Relaxed point defects in Cu2AgPS4 (Pmn21)

Each is one defect in a periodic cell, named by the atoms that it adds and removes. Nearby atoms may have rearranged, and its site needn't be the most stable one. Unless it was free, the lattice is the bulk crystal's, which may come from another functional.

One interstitial H atom (Ag8Cu16HP8S32, charge +1), loosely relaxed in r2SCAN:
65
Lattice="7.6337 6.2677 -6.1765 7.6337 -6.2677 -6.1765 -7.6337 6.2677 -6.1765" pbc="T T T"
S 7.708 4.843 -16.455
Cu 9.625 4.246 -15.364
Cu 5.735 4.294 -15.386
S 3.835 1.409 -13.376
S 11.453 1.397 -13.377
S 3.803 7.698 -13.38
S 1.705 4.181 -13.125
S 5.977 4.167 -13.104
S 9.341 4.157 -13.103
S 1.704 10.442 -13.117
S 7.641 0.821 -12.895
Cu 1.881 2.003 -12.36
P 0.015 5.096 -12.353
Cu 5.767 2.004 -12.318
Cu 9.522 1.988 -12.316
P 7.666 5.089 -12.329
Ag 3.842 5.393 -12.319
Cu 1.886 8.278 -12.298
P 0.028 11.367 -12.347
S 7.659 -1.385 -10.297
S 0.004 4.847 -10.288
S 7.662 4.925 -10.268
S -2.229 2.189 -10.077
S 2.294 2.216 -10.114
S 5.532 2.143 -10.038
S 9.716 2.128 -10.038
S -2.119 8.403 -10.019
S 2.15 8.373 -10.031
S 3.856 -0.831 -9.803
S 11.458 -0.797 -9.791
S 3.859 5.455 -9.809
H 1.332 1.454 -9.484
P 11.392 1.212 -9.271
P -3.807 7.469 -9.266
P 3.833 7.454 -9.262
Cu 5.753 -2.015 -9.233
Cu 9.575 -1.974 -9.221
Ag 7.64 0.898 -9.19
P 3.964 1.125 -9.207
Cu -1.927 4.32 -9.205
Cu 5.758 4.311 -9.199
Cu 9.574 4.29 -9.213
Cu 1.938 4.378 -9.211
Ag 0.011 7.161 -9.224
Ag -0.663 0.587 -9.043
S 3.857 1.389 -7.177
S 5.975 -2.102 -6.963
S -1.658 4.147 -6.95
S 1.708 4.173 -6.956
S 5.977 4.175 -6.933
S 7.632 -5.426 -6.667
S 0.038 0.833 -6.699
S 7.641 0.831 -6.693
Cu 5.734 -4.249 -6.155
P 0.016 5.092 -6.183
Ag 3.851 -0.935 -6.112
Cu -1.881 1.987 -6.14
Cu 1.918 2.021 -6.144
Cu 5.769 2.021 -6.103
Ag -3.778 5.36 -6.148
Ag 3.842 5.369 -6.115
S -2.124 2.109 -3.868
S 2.151 2.135 -3.865
S 3.825 -0.796 -3.617
Ag 0.018 0.971 -3.002

One interstitial H atom (Ag8Cu16HP8S32, charge -1), loosely relaxed in r2SCAN:
65
Lattice="7.6337 6.2677 -6.1765 7.6337 -6.2677 -6.1765 -7.6337 6.2677 -6.1765" pbc="T T T"
S 7.669 4.737 -16.521
Cu 5.74 4.378 -15.359
Cu 9.632 4.357 -15.412
S 3.838 1.403 -13.364
S 11.486 1.398 -13.394
S 3.848 7.665 -13.394
S 1.696 4.241 -13.156
S 5.976 4.16 -13.106
S 9.325 4.156 -13.141
S 1.718 10.453 -13.149
S 7.644 0.822 -12.856
Cu 1.892 1.981 -12.478
P 0.022 5.195 -12.368
Cu 5.739 2.002 -12.256
Cu 9.552 1.995 -12.349
P 7.66 5.092 -12.337
Ag 3.838 5.353 -12.292
Cu 1.942 8.3 -12.333
H 0.222 2.771 -10.788
S 7.683 -1.448 -10.325
S 1.418 2.322 -10.289
S 7.639 4.87 -10.282
S -0.087 5.238 -10.295
S 9.786 2.131 -10.062
S 2.222 8.424 -10.068
S -2.108 2.107 -10.037
S 5.618 2.057 -9.991
S -2.137 8.448 -10.016
S 11.485 -0.785 -9.832
S 3.8 5.408 -9.784
S 3.933 -0.856 -9.748
Ag 7.702 0.859 -9.264
P 3.809 1.22 -9.264
P 11.463 1.216 -9.287
Cu -1.877 4.263 -9.269
Cu 1.815 4.355 -9.302
P 3.855 7.429 -9.286
P -3.792 7.469 -9.264
Cu 5.791 -2.029 -9.217
Cu 9.613 -1.933 -9.234
Cu 5.694 4.215 -9.246
Cu 9.57 4.296 -9.232
Ag -0.005 0.63 -9.114
Ag 0.068 7.477 -9.134
S 3.934 1.31 -7.141
S 5.969 4.136 -6.973
S -1.657 4.163 -6.981
S 1.702 4.153 -7.017
S 6.013 -2.093 -6.945
S 7.599 -5.479 -6.784
S 7.672 0.905 -6.77
S 0.058 0.83 -6.666
Cu -1.857 2.003 -6.157
Cu 2.024 2.019 -6.174
P 0.034 5.073 -6.207
P 7.642 5.079 -6.224
Ag 3.827 5.334 -6.168
Cu 5.765 -4.251 -6.129
Ag 3.845 -0.971 -6.108
Cu 5.79 2.017 -6.094
Ag -3.773 5.387 -6.05
S -2.094 2.072 -3.878
S 2.175 2.148 -3.875
S 3.838 -0.805 -3.606
Ag 0.073 0.933 -3.102

One interstitial H atom (Ag8Cu16HP8S32, atomic moments summing to 0.7 μB), loosely relaxed in r2SCAN:
65
Lattice="7.6337 6.2677 -6.1765 7.6337 -6.2677 -6.1765 -7.6337 6.2677 -6.1765" pbc="T T T"
S 7.728 4.837 -16.455
Cu 5.759 4.312 -15.358
Cu 9.673 4.269 -15.376
S 3.78 1.417 -13.35
S 11.459 1.396 -13.381
S 3.832 7.681 -13.388
S 1.697 4.263 -13.182
S 9.32 4.132 -13.114
S 5.968 4.152 -13.083
S 1.722 10.465 -13.106
S 7.616 0.818 -12.86
Cu 1.742 2.072 -12.507
P 0.011 5.156 -12.36
P 0.02 11.36 -12.352
Cu 9.519 1.971 -12.322
P 7.661 5.07 -12.315
Ag 3.839 5.377 -12.285
Cu 1.928 8.298 -12.316
Cu 5.705 1.986 -12.25
S 7.692 -1.397 -10.304
S 2.054 2.397 -10.328
S 7.629 4.865 -10.257
S -0.065 5.028 -10.297
S -2.187 2.189 -10.07
S 2.191 8.384 -10.052
S 5.507 2.064 -9.977
S 9.745 2.126 -10.04
S -2.105 8.416 -9.96
S 11.504 -0.784 -9.822
S 3.827 5.433 -9.779
S 3.961 -0.938 -9.741
H 1.176 1.6 -9.649
Cu 9.631 -1.942 -9.268
P 11.422 1.217 -9.278
Cu 1.859 4.382 -9.253
P 3.852 7.435 -9.269
Cu 5.838 -2.097 -9.218
Ag 7.635 0.906 -9.216
Cu 5.694 4.215 -9.203
Cu -1.928 4.307 -9.21
Cu 9.56 4.29 -9.197
Ag 0.077 7.282 -9.163
P -3.799 7.474 -9.233
P 3.873 1.059 -9.134
Ag -0.62 0.587 -9.018
S 3.951 1.293 -7.054
S 5.993 -2.096 -6.956
S 1.698 4.153 -6.995
S -1.661 4.147 -6.949
S 5.982 4.141 -6.924
S 7.569 -5.458 -6.734
S 0.074 0.818 -6.666
S 7.658 0.882 -6.718
Cu -1.855 1.978 -6.154
Cu 2.01 2.015 -6.152
P 0.023 5.077 -6.188
Ag 3.829 5.34 -6.155
Cu 5.73 -4.235 -6.141
Ag 3.823 -1.025 -6.069
Ag -3.756 5.397 -6.059
Cu 5.807 2.026 -6.024
S -2.088 2.05 -3.875
S 2.174 2.148 -3.863
S 3.817 -0.794 -3.58
Ag 0.08 0.928 -3.058
